Relaxed surfaces of MoO3 (P21/c)

Miller indices refer to the conventional cell with roughly a = 7.2 Å, b = 7.6 Å, c = 10.5 Å, beta = 132.0°. A slab's termination, or an adsorbate's site, needn't be the most stable one. Unless it was free, the lattice is the bulk crystal's, which may come from another functional.

A (10-1) slab (24 Mo and 72 O atoms), relaxed in r2SCAN:
96
Lattice="7.6202 0 0 0 7.8275 0 0 0 36.1435" pbc="T T F"
O 3.98 2.264 6.629
O 0.171 5.954 6.629
O 1.847 2.211 8.292
Mo 3.672 2.415 8.263
Mo 7.483 5.805 8.264
O 5.657 6.009 8.292
O 0.029 0.217 8.431
O 3.838 0.175 8.431
O 0.006 4.061 8.54
O 3.817 4.159 8.538
O 5.815 2.176 8.62
O 2.005 6.043 8.621
Mo 7.558 1.914 8.847
Mo 3.748 6.306 8.847
O 3.668 2.002 10.469
O 7.478 6.22 10.469
O 0.177 1.94 10.555
O 3.987 6.279 10.555
Mo 3.997 1.896 12.187
O 5.747 2.131 12.21
O 1.937 6.128 12.214
Mo 0.182 6.331 12.188
O 0.048 4.113 12.264
O 3.822 4.111 12.267
O 0.012 0.202 12.535
O 3.857 0.195 12.534
O 1.918 2.174 12.603
Mo 0.173 2.417 12.626
Mo 3.978 5.806 12.626
O 5.728 6.017 12.6
O 3.99 2.352 14.279
O 7.425 2.353 14.336
O 0.18 5.875 14.28
O 3.614 5.879 14.336
O 3.72 0.22 16.032
O 7.606 0.191 16.032
O 1.865 2.246 15.978
Mo 3.615 2.443 15.997
Mo 7.416 5.801 15.996
O 5.674 6.064 15.97
O 3.795 4.136 16.344
O 7.53 4.103 16.346
Mo 7.429 1.882 16.384
O 5.681 2.082 16.4
O 1.871 6.086 16.408
Mo 3.61 6.352 16.384
O 3.612 1.965 18.045
O 7.422 6.283 18.045
O 0.199 1.966 18.099
O 4.008 6.284 18.098
O 5.75 2.163 19.735
O 1.939 6.167 19.744
Mo 4.01 1.897 19.759
O 0.09 4.146 19.798
O 3.826 4.113 19.8
Mo 0.191 6.367 19.76
O 0.014 0.23 20.111
O 3.9 0.201 20.112
Mo 0.205 2.448 20.148
Mo 4.006 5.806 20.147
O 1.946 2.184 20.174
O 5.755 6.003 20.165
O 4.007 2.37 21.807
O 0.195 5.896 21.808
O 7.44 2.374 21.863
O 3.63 5.897 21.864
O 1.892 2.232 23.543
Mo 3.642 2.443 23.518
Mo 7.448 5.832 23.518
O 5.702 6.075 23.541
O 3.763 0.226 23.609
O 7.608 0.219 23.608
O 5.683 2.121 23.929
O 3.798 4.137 23.876
O 7.572 4.136 23.879
O 1.873 6.118 23.933
Mo 7.438 1.918 23.956
Mo 3.623 6.352 23.956
O 3.633 1.969 25.588
O 7.443 6.309 25.588
O 0.142 2.029 25.674
O 3.952 6.247 25.674
Mo 3.872 1.943 27.296
Mo 0.062 6.335 27.297
O 5.615 2.205 27.523
O 1.805 6.073 27.523
O 3.803 4.09 27.605
O 7.614 4.188 27.603
O 3.782 0.246 27.712
O 7.591 0.204 27.713
O 1.963 2.239 27.851
Mo 0.138 2.444 27.88
Mo 3.948 5.834 27.88
O 5.773 6.038 27.852
O 7.45 2.295 29.514
O 3.64 5.985 29.515

A (13-1) slab (40 Mo and 120 O atoms), relaxed in r2SCAN with the first 65 atoms held:
160
Lattice="7.8275 0 0 0.4214 22.878 0 0 0 28.2554" pbc="T T F"
O 0.151 5.629 11.736
Mo 2.052 17.253 12.041
Mo 5.931 17.291 11.984
O 6.343 7.725 12.08
O 6.342 13.089 12.15
O 6.03 19.156 12.077
O 0.361 17.513 12.215
O 6.307 1.665 12.332
O 1.941 13.598 12.33
O 0.482 20.629 12.446
O 1.907 2.175 12.512
O 1.906 7.539 12.582
O 2.64 18.986 12.584
Mo 6.618 20.889 12.621
Mo 2.739 20.85 12.677
O 0.271 9.635 12.926
O 4.395 21.003 13.126
O 4.185 8.917 13.22
Mo 2.493 9.228 13.247
Mo 6.443 9.234 13.179
O 2.537 11.1 13.268
O 2.149 22.564 13.277
O 2.464 5.111 13.372
O 2.499 16.423 13.505
O 5.891 5.62 13.552
O 5.925 16.933 13.685
O 5.852 10.944 13.789
Mo 5.896 12.815 13.81
O 4.205 13.127 13.837
O 6.662 22.358 13.78
O 3.994 1.04 13.931
Mo 1.947 12.809 13.878
O 0.291 12.409 14.131
Mo 1.771 1.155 14.436
Mo 5.65 1.193 14.379
O 5.749 3.058 14.472
O 6.484 14.505 14.475
O 6.483 19.869 14.545
O 0.08 1.415 14.61
O 6.448 8.445 14.727
O 2.082 20.378 14.725
O 0.201 4.531 14.841
O 2.047 8.955 14.907
O 2.359 2.888 14.979
Mo 6.337 4.79 15.016
O 2.046 14.319 14.977
Mo 2.459 4.752 15.072
O 0.411 16.415 15.321
O 4.114 4.905 15.521
O 4.325 15.697 15.615
Mo 2.634 16.008 15.642
Mo 6.583 16.014 15.574
O 1.868 6.466 15.672
O 2.678 17.88 15.663
O 2.604 11.891 15.767
O 2.218 0.325 15.9
O 6.031 12.4 15.947
O 5.644 0.835 16.08
O 6.381 6.259 16.175
O 5.992 17.724 16.184
Mo 6.036 19.595 16.205
O 4.345 19.907 16.232
O 4.135 7.82 16.326
Mo 2.087 19.589 16.273
O 0.432 19.189 16.526
O 5.62 18.079 7.156
O 6.415 22.531 7.273
O 2.149 22.87 7.307
O 0.506 18.606 7.71
O 3.216 17.643 7.861
O 2.751 9.924 8.296
O 2.799 20.461 8.331
Mo 6.588 18.652 8.393
O 2.607 14.486 8.517
Mo 2.179 18.777 8.52
O 5.391 9.787 8.566
O 6.238 15.06 8.733
O 6.15 20.338 8.805
Mo 2.202 22.313 8.876
Mo 6.125 22.331 8.904
O 4.387 22.421 9.029
O 0.515 21.941 9.222
O 6.119 1.211 9.47
O 0.207 10.396 9.489
O 5.846 12.433 9.481
O 6.143 6.482 9.697
Mo 2.055 10.49 9.707
Mo 6.218 10.685 9.71
O 1.91 1.079 9.768
O 6.416 17.698 9.844
O 1.691 6.911 9.944
O 2.56 12.188 10.012
O 0.379 13.807 10.079
Mo 6.504 14.206 10.149
Mo 2.595 14.171 10.156
O 1.973 18.411 10.201
O 0.194 2.806 10.543
O 2.367 4.298 10.645
O 4.28 14.243 10.6
O 4.088 2.188 10.849
Mo 6.35 2.48 10.827
O 2.021 15.845 10.812
Mo 2.392 2.518 10.898
O 5.739 4.161 11.049
O 2.729 21.259 10.992
O 2.573 9.518 11.052
O 6.238 21.729 11.138
Mo 5.782 6.127 11.293
O 5.753 10.15 11.3
Mo 1.799 6.103 11.408
O 4.049 6.281 11.394
O 6.551 15.6 11.382
O 4.267 17.143 11.542
O 6.332 3.696 16.921
Mo 1.895 7.87 16.887
Mo 5.78 7.873 16.909
O 6.682 21.257 16.873
O 0.182 8.163 17.029
O 6.568 15.204 17.113
O 1.913 4.368 17.194
O 5.939 9.829 17.206
O 0.362 11.337 17.258
O 2.222 15.686 17.306
Mo 2.64 11.479 17.43
Mo 6.479 11.549 17.368
O 2.153 21.079 17.395
O 2.434 9.702 17.593
O 0.126 0.387 17.813
O 4.297 11.664 17.898
O 4.502 22.436 18.014
O 2.77 18.672 18.134
Mo 2.788 22.693 18.118
Mo 6.736 22.685 18.058
O 2.507 1.787 18.257
O 2.281 7.057 18.3
O 2.007 12.955 18.416
O 5.947 19.265 18.389
O 5.649 7.461 18.523
Mo 6.241 3.227 18.591
Mo 1.861 3.421 18.652
O 5.595 1.549 18.771
O 6.487 12.809 18.769
O 4.26 14.48 18.885
O 0.125 3.312 19.332
Mo 5.958 14.551 19.301
O 5.28 4.325 19.406
Mo 2.07 14.557 19.397
O 0.357 14.922 19.368
O 5.991 16.553 19.38
O 6.837 21.862 19.513
Mo 2.304 18.117 19.719
Mo 6.464 18.251 19.709
O 2.423 22.424 19.73
O 2.768 4.143 19.855
O 2.715 16.378 19.935
O 0.483 18.364 19.938
O 2.317 13.909 20.913
O 3.106 19.029 20.869
O 5.951 14.332 20.952
O 5.751 18.771 21.129

A (11-1) slab (24 Mo and 72 O atoms), relaxed in r2SCAN:
96
Lattice="7.8275 0 0 0.1405 10.4772 0 0 0 30.722" pbc="T T F"
O 2.12 9.897 7.094
O 2.104 7.275 7.527
O 5.88 0.322 7.741
O 5.246 3.473 7.747
O 2.732 3.031 7.845
O 7.56 8.632 8.123
Mo 2.412 8.749 8.278
O 4.283 8.726 8.456
O 0.108 3.906 8.556
Mo 6.094 9.373 8.628
Mo 6.205 3.492 9.113
Mo 1.849 3.585 9.147
O 2.555 5.085 9.839
O 6.136 1.961 9.946
O 6.054 7.288 9.879
O 1.933 10.161 9.875
O 1.873 7.634 10.191
O 5.587 4.701 10.282
O 1.808 2.343 10.381
O 6.325 9.906 10.371
O 3.957 0.789 11.217
O 0.163 5.788 11.197
Mo 1.815 6.314 11.301
Mo 5.735 6.405 11.293
Mo 1.763 0.495 11.443
O 4.033 6.578 11.516
Mo 5.63 0.746 11.669
O 0.083 0.726 11.773
O 2.389 4.587 12.446
O 2.341 9.654 12.536
O 5.816 2.322 12.556
O 6.386 7.615 12.551
O 2.303 1.896 12.916
O 5.957 5.017 12.913
O 1.812 7.165 12.915
O 5.797 10.117 13.026
O 0.208 3.447 13.681
Mo 2.444 3.443 13.777
Mo 6.34 3.651 13.936
O 4.179 8.129 14.052
O 4.114 3.447 14.243
Mo 2.502 8.44 14.241
Mo 6.436 8.474 14.242
O 0.262 8.936 14.224
O 6.183 1.832 15.129
O 2.58 10.078 15.128
O 1.936 4.833 15.162
O 6.409 7.045 15.231
O 1.84 2.218 15.491
O 6.313 4.43 15.56
O 2.066 7.431 15.593
O 5.809 9.662 15.594
O 0.16 0.326 16.498
Mo 1.813 0.789 16.48
Mo 5.747 0.822 16.481
O 4.135 5.816 16.479
O 4.07 1.134 16.67
Mo 1.909 5.612 16.786
Mo 5.804 5.82 16.945
O 0.213 5.815 17.041
O 2.592 9.623 17.696
O 6.437 2.098 17.807
O 2.292 4.246 17.809
O 5.946 7.366 17.806
O 1.863 1.648 18.171
O 2.433 6.941 18.166
O 6.048 10.085 18.186
O 5.86 4.675 18.276
O 0.338 8.537 18.949
Mo 2.619 8.516 19.053
O 4.216 2.684 19.206
Mo 6.485 8.768 19.279
Mo 2.514 2.858 19.429
Mo 6.434 2.949 19.421
O 0.258 3.475 19.525
O 4.292 8.473 19.505
O 6.441 6.919 20.341
O 2.662 4.562 20.44
O 2.064 9.834 20.351
O 6.376 1.628 20.531
O 2.195 1.974 20.843
O 2.112 7.302 20.776
O 6.457 9.579 20.847
O 5.694 4.177 20.883
Mo 6.4 5.677 21.575
Mo 2.044 5.77 21.609
Mo 2.296 10.367 22.094
O 0.313 5.356 22.166
O 3.966 0.536 22.266
Mo 5.837 0.514 22.444
O 0.688 0.63 22.599
O 5.516 6.232 22.877
O 3.003 5.789 22.975
O 2.369 8.941 22.981
O 6.145 1.987 23.195
O 6.269 9.843 23.628

A (21-3) slab (32 Mo and 96 O atoms), relaxed in r2SCAN with the first 48 atoms held:
128
Lattice="10.9242 0 0 0.3938 13.1569 0 0 0 26.324" pbc="T T F"
Mo 6.866 2.522 10.882
Mo 1.008 2.118 11.136
O 9.315 5.431 11.131
Mo 7.526 8.702 11.142
O 4.828 12.009 11.12
Mo 1.576 8.377 11.344
O 9.891 11.683 11.344
O 8.271 0.976 11.508
O 2.935 1.12 11.504
O 11.055 7.472 11.584
O 0.081 0.767 11.667
O 5.628 7.817 12.049
O 5.579 1.112 12.132
O 2.774 7.465 12.212
O 8.362 7.608 12.208
Mo 4.133 0.208 12.372
O 7.137 10.058 12.372
O 7.319 3.154 12.585
Mo 4.701 6.467 12.58
O 1.275 9.733 12.596
Mo 9.501 13.039 12.574
O 1.451 2.833 12.805
Mo 9.767 6.062 12.834
O 2.809 11.976 12.937
O 0.319 5.168 13.066
O 5.907 5.312 13.062
O 3.184 4.905 13.258
O 8.235 12.264 13.442
O 5.512 11.857 13.638
O 11.1 12.001 13.634
O 8.61 5.193 13.763
O 9.573 1.179 13.895
Mo 1.651 11.107 13.866
O 3.706 0.858 14.115
Mo 1.918 4.13 14.126
O 10.144 7.436 14.104
Mo 6.717 10.702 14.12
Mo 6.892 3.804 14.328
O 4.282 7.11 14.328
O 3.057 9.56 14.492
O 8.645 9.704 14.488
O 5.446 2.9 14.568
O 5.791 9.351 14.651
O 10.944 3.245 15.033
O 0.364 9.696 15.116
O 8.089 2.892 15.196
O 2.753 3.036 15.192
Mo 9.842 8.792 15.356
O 1.689 7.041 6.817
O 1.822 0.057 6.883
O 7.008 0.125 6.946
O 6.439 6.988 7.038
O 9.934 9.924 7.927
O 2.96 4.864 8.18
O 4.002 9.82 8.218
O 9.936 3.426 8.254
Mo 2.075 6.485 8.334
O 8.617 5.725 8.427
O 4.079 7.127 8.429
Mo 5.79 6.638 8.535
O 5.551 11.963 8.541
Mo 7.066 12.831 8.526
Mo 1.81 13.049 8.499
O 4.052 2.373 8.612
O 5.544 4.866 8.671
O 11.079 12.284 8.699
O 0.49 5.678 8.948
Mo 9.748 4.781 9.249
O 8.397 11.824 9.163
O 1.374 1.524 9.319
O 2.95 12.013 9.308
Mo 3.92 3.814 9.45
Mo 10.146 10.75 9.369
O 6.507 1.218 9.579
O 1.913 7.828 9.564
Mo 4.409 10.484 9.72
O 6.901 7.402 9.859
O 7.94 3.497 9.983
O 5.997 9.717 10.108
O 0.538 9.879 10.123
O 8.837 9.42 10.272
O 2.549 3.577 10.511
O 10.742 3.271 10.706
O 5.312 3.359 10.778
O 3.273 9.698 10.815
O 4.249 5.786 10.999
Mo 9.922 1.921 15.445
O 1.529 5.426 15.407
Mo 4.082 8.501 15.417
O 6.673 5.086 15.588
O 2.034 11.777 15.639
Mo 4.181 1.609 15.681
O 7.157 11.422 15.766
O 5.623 0.616 15.941
O 8.202 7.435 15.916
O 0.217 0.774 16.041
O 8.489 0.387 16.196
O 2.742 7.87 16.511
O 10.98 7.402 16.642
O 5.481 7.58 16.609
O 2.977 0.711 16.701
O 4.43 9.971 16.791
Mo 7.005 6.731 16.995
O 4.636 2.803 17.109
Mo 1.527 6.547 17.057
Mo 7.485 13.034 17.102
O 9.412 9.452 17.194
O 3.288 5.361 17.306
Mo 1.823 12.843 17.281
O 9.568 2.568 17.434
O 8.699 5.217 17.618
O 0.46 4.669 17.724
O 0.367 11.597 17.741
O 6.877 1.201 18.127
Mo 4.506 4.365 18.091
O 5.873 12.074 18.123
Mo 9.838 4.11 18.203
O 6.068 5.205 18.162
Mo 9.831 10.743 18.349
Mo 4.56 10.919 18.276
O 0.895 0.824 18.423
O 2.952 11.844 18.423
O 8.468 11.917 18.409
O 7.466 7.42 18.466
O 1.536 6.696 18.744
O 4.803 9.928 19.611
O 4.007 3.973 19.655
O 10.11 10.103 19.874

A (11-2) slab (24 Mo and 72 O atoms), relaxed in r2SCAN with the first 41 atoms held:
96
Lattice="10.4781 0 0 5.4368 9.4751 0 0 0 27.511" pbc="T T F"
O 10.698 3.258 11.228
O 13.47 7.82 11.279
O 8.298 8.061 11.323
O 5.634 3.147 11.374
O 9.52 0.644 11.497
O 2.933 3.429 11.61
O 7.22 5.54 11.642
O 10.905 8.193 11.581
O 11.841 5.65 11.824
O 8.185 2.989 11.894
O 5.656 7.704 11.928
O 4.104 0.989 12.024
Mo 11.794 4.01 12.347
Mo 14.478 8.205 12.645
Mo 6.978 4.219 12.716
Mo 9.663 8.413 13.014
O 1.437 1.959 13.337
O 5.323 4.719 13.433
O 9.616 6.773 13.537
O 13.272 9.434 13.467
O 14.236 6.884 13.719
O 10.552 4.23 13.78
O 8.046 8.994 13.751
O 6.5 2.305 13.864
O 2.68 4.363 14.038
O 5.345 9.277 13.987
O 7.987 4.604 14.082
O 10.759 9.165 14.133
Mo 1.309 0.699 14.5
Mo 6.994 0.953 14.809
Mo 4.089 4.944 14.872
Mo 9.775 5.198 15.181
O 5.761 6.207 15.548
O 3.097 1.293 15.599
O 8.403 1.534 15.643
O 11.176 6.095 15.694
O 4.583 3.592 15.817
O 11.01 1.667 15.901
O 8.475 6.378 15.93
O 12.762 8.489 15.962
O 6.904 8.599 16.144
O 6.469 0.638 6.834
O 1.858 1.454 7.03
O 9.26 5.198 7.033
O 4.419 5.659 7.178
O 6.48 3.153 7.783
O 11.876 3.911 8.216
Mo 6.383 1.537 8.251
Mo 1.426 2.217 8.471
Mo 9.039 5.415 8.676
Mo 4.145 5.428 8.818
O 7.696 6.581 8.958
O 10.178 1.778 9.08
O 11.904 8.589 9.082
O 4.158 3.727 9.202
O 4.921 1.251 9.35
O 13.007 6.173 9.372
O 8.718 3.9 9.474
O 10.396 6.342 9.549
O 7.703 1.37 9.648
O 6.413 8.9 9.561
O 2.537 1.754 9.823
O 5.346 6.289 9.807
Mo 11.812 7.342 10.194
Mo 6.846 7.555 10.453
Mo 9.097 2.032 10.57
Mo 4.206 2.235 10.832
O 5.759 1.051 16.222
O 9.654 3.944 16.344
O 13.69 5.992 16.255
Mo 6.885 6.95 16.675
Mo 4.122 1.464 17.013
Mo 12.409 7.158 16.992
Mo 9.867 2.217 17.44
O 6.782 4.953 17.647
O 10.787 7.619 17.655
O 3.769 0.09 17.934
O 2.945 2.695 17.912
O 5.282 7.109 17.959
O 8.336 2.525 18.102
O 10.043 0.465 18.241
O 5.447 2.357 18.353
O 10.957 3.088 18.446
O 12.193 5.542 18.356
O 7.685 7.367 18.416
O 13.226 7.946 18.559
Mo 5.959 3.985 18.868
Mo 14.971 8.339 18.916
Mo 2.446 4.074 19.017
Mo 9.418 7.371 19.036
O 4.223 4.664 19.224
O 9.695 5.77 19.483
O 6.83 3.933 20.301
O 9.627 8.278 20.437
O 4.845 8.18 20.547
O 12.456 3.727 20.586

A (20-3) slab (32 Mo and 96 O atoms), relaxed in r2SCAN with the first 78 atoms held:
128
Lattice="7.6202 0 0 0 17.3552 0 0 0 30.7638" pbc="T T F"
O 1.822 5.87 11.669
O 5.799 14.357 11.674
Mo 3.544 5.96 11.879
O 7.353 10.244 11.913
O 4.082 10.271 11.882
Mo 0.332 14.612 11.909
O 3.543 1.086 12.123
Mo 4.142 14.072 12.127
O 0.272 1.059 12.155
Mo 7.354 5.37 12.157
O 5.632 5.459 12.367
O 1.989 14.328 12.363
O 0.106 3.741 12.576
O 3.4 3.786 12.555
O 4.22 12.659 13.103
O 7.514 12.704 13.082
O 5.632 2.117 13.295
O 1.989 10.986 13.291
Mo 3.478 2.373 13.531
Mo 0.266 11.075 13.501
O 4.078 15.359 13.535
O 7.348 15.386 13.503
Mo 7.288 1.833 13.748
O 0.267 6.201 13.745
O 3.538 6.174 13.776
Mo 4.076 10.485 13.779
O 1.821 2.089 13.984
O 5.799 10.575 13.989
O 0.41 8.902 14.176
O 3.704 8.857 14.198
O 7.21 0.419 14.725
O 3.916 0.464 14.704
O 5.799 7.232 14.917
O 1.822 16.101 14.912
O 4.082 3.147 15.125
Mo 3.544 16.191 15.122
O 7.353 3.12 15.156
Mo 0.332 7.488 15.153
Mo 4.142 6.948 15.37
O 0.272 11.29 15.398
O 3.543 11.317 15.366
Mo 7.354 15.601 15.4
O 1.989 7.204 15.606
O 5.632 15.69 15.61
O 0.106 13.972 15.819
O 3.4 14.017 15.798
O 4.22 5.535 16.346
O 7.514 5.58 16.325
O 1.989 3.862 16.534
O 5.632 12.348 16.538
Mo 0.266 3.951 16.744
O 7.348 8.262 16.746
O 4.078 8.235 16.778
Mo 3.478 12.604 16.774
Mo 4.076 3.361 17.022
Mo 7.288 12.064 16.992
O 0.267 16.433 16.988
O 3.538 16.405 17.019
O 5.799 3.451 17.232
O 1.821 12.32 17.227
O 3.704 1.733 17.441
O 0.41 1.778 17.419
O 3.916 10.695 17.947
O 7.21 10.65 17.968
O 5.799 0.108 18.16
O 1.822 8.977 18.156
Mo 0.332 0.364 18.396
Mo 3.544 9.067 18.365
O 4.082 13.378 18.368
O 7.353 13.351 18.4
O 0.272 4.166 18.641
O 3.543 4.193 18.609
Mo 7.354 8.477 18.643
Mo 4.142 17.179 18.613
O 1.989 0.08 18.849
O 5.632 8.566 18.853
O 3.4 6.893 19.041
O 0.106 6.848 19.062
O 3.46 4.289 7.403
O 0.533 4.624 7.445
O 5.788 3.997 8.617
O 7.455 16.975 8.763
Mo 4.08 3.794 8.873
Mo 0.342 4.022 8.993
O 0.304 8.691 9.025
O 4.039 1.923 9.101
O 3.227 10.359 9.087
O 7.423 2.229 9.24
O 1.985 3.709 9.536
O 1.951 0.749 10.014
O 5.472 9.078 9.993
Mo 0.206 0.637 10.051
O 7.388 5.248 10.235
O 4.021 5.066 10.306
O 3.778 16.268 10.25
Mo 3.488 9.39 10.428
Mo 4.051 0.571 10.456
Mo 7.18 8.876 10.528
O 3.448 13.556 10.645
O 5.802 0.582 10.653
O 1.881 8.974 10.946
O 0.462 15.964 10.91
O 3.967 7.532 11.307
O 7.189 7.419 11.467
O 4.275 15.751 19.548
O 7.549 15.912 19.661
O 4.101 1.147 20.031
O 7.468 1.23 20.001
O 5.755 5.325 20.011
O 0.315 9.329 20.025
Mo 7.501 14.201 19.965
Mo 7.441 4.978 20.154
Mo 3.292 5.548 20.179
Mo 4.181 13.491 20.382
O 1.32 13.635 20.632
O 1.542 5.711 20.699
O 3.826 11.878 20.71
O 6.017 13.646 20.888
O 2.98 3.597 21.175
O 7.482 3.645 21.25
Mo 3.79 2.1 21.558
O 3.997 6.118 21.588
O 3.465 14.357 21.623
Mo 6.888 1.427 21.811
O 6.109 17.289 21.993
O 5.399 2.555 22.305
O 2.918 1.195 22.66
O 0.434 1.45 23.007

A (110) slab (24 Mo and 72 O atoms), relaxed in r2SCAN with the first 41 atoms held:
96
Lattice="10.4781 0 0 4.8314 9.3516 0 0 0 27.8817" pbc="T T F"
O 14.448 9.156 11.496
O 2.992 2.291 11.598
O 5.656 1.647 11.74
O 8.08 6.363 11.748
O 5.529 6.904 11.694
O 10.593 7.081 11.742
O 8.59 9.03 11.667
O 8.298 2.343 11.838
O 6.395 4.282 11.869
O 13.306 6.794 12.046
O 10.905 2.155 12.059
Mo 4 1.177 12.477
Mo 9.663 0.915 12.81
Mo 11.689 6.335 12.864
Mo 6.873 6.074 13.198
O 8.046 0.457 13.629
O 10.447 5.096 13.616
O 4.479 2.969 13.806
O 2.575 4.908 13.837
O 0.281 0.169 13.933
O 2.794 0.888 13.927
O 5.218 5.604 13.935
O 5.345 0.347 13.981
O 7.115 7.572 14.008
O 7.882 4.96 14.077
O 11.736 7.446 14.179
O 9.541 2.615 14.327
Mo 3.985 4.36 14.693
Mo 6.746 0.216 15.006
Mo 9.67 4.171 15.046
Mo 1.953 0.028 15.359
O 6.874 1.773 15.725
O 9.511 6.293 15.873
O 3.653 6.167 16.044
O 13.365 8.78 15.975
O 3.143 3.5 16.125
O 11.071 4.041 16.071
O 5.656 4.218 16.119
O 5.551 8.136 16.117
O 1.459 1.418 16.246
O 8.193 8.831 16.215
O 8.524 3.805 7.047
O 0.945 0.122 7.155
O 4.366 4.261 7.201
O 11.854 8.972 7.326
O 10.933 4.773 7.554
O 3.419 0.673 8.028
Mo 9.513 4.263 8.315
Mo 1.935 0.008 8.515
Mo 4.096 3.982 8.829
Mo 11.803 9.014 9.002
O 2.453 3.275 9.103
O 5.017 8.054 9.348
O 9.482 5.938 9.405
O 7.566 7.723 9.392
O 10.276 2.944 9.465
O 5.368 2.981 9.493
O 7.402 1.26 9.558
O 10.096 8.551 9.611
O 7.856 3.961 9.674
O 12.923 7.788 9.66
O 4.085 5.538 9.798
O 1.428 1.03 9.911
Mo 8.951 7.287 10.403
Mo 11.707 2.913 10.605
Mo 4.193 7.235 10.613
Mo 6.992 2.986 10.876
O 11.794 4.528 11.227
O 8.356 4.068 16.39
O 10.783 8.572 16.428
Mo 14.399 7.671 16.869
Mo 9.455 7.436 17.166
Mo 6.793 3.676 17.342
Mo 2.016 2.93 17.577
O 7.882 7.002 17.928
O 5.723 2.265 18.118
O 9.816 0.03 18.156
O 12.853 7.445 18.227
O 3.061 1.87 18.332
O 10.384 6.18 18.324
O 10.923 2.534 18.365
O 4.801 6.864 18.444
O 8.227 2.74 18.48
O 6.637 4.893 18.51
O 2.338 4.51 18.601
O 9.741 8.704 18.767
Mo 12.047 6.12 19.033
Mo 9.356 1.477 19.061
Mo 6.438 7.167 19.247
Mo 5.764 0.855 19.307
O 7.492 0.529 19.485
O 6.536 8.833 19.501
O 9.771 1.516 20.688
O 12.011 6.382 20.686
O 5.158 1.331 20.795
O 6.596 6.475 20.771
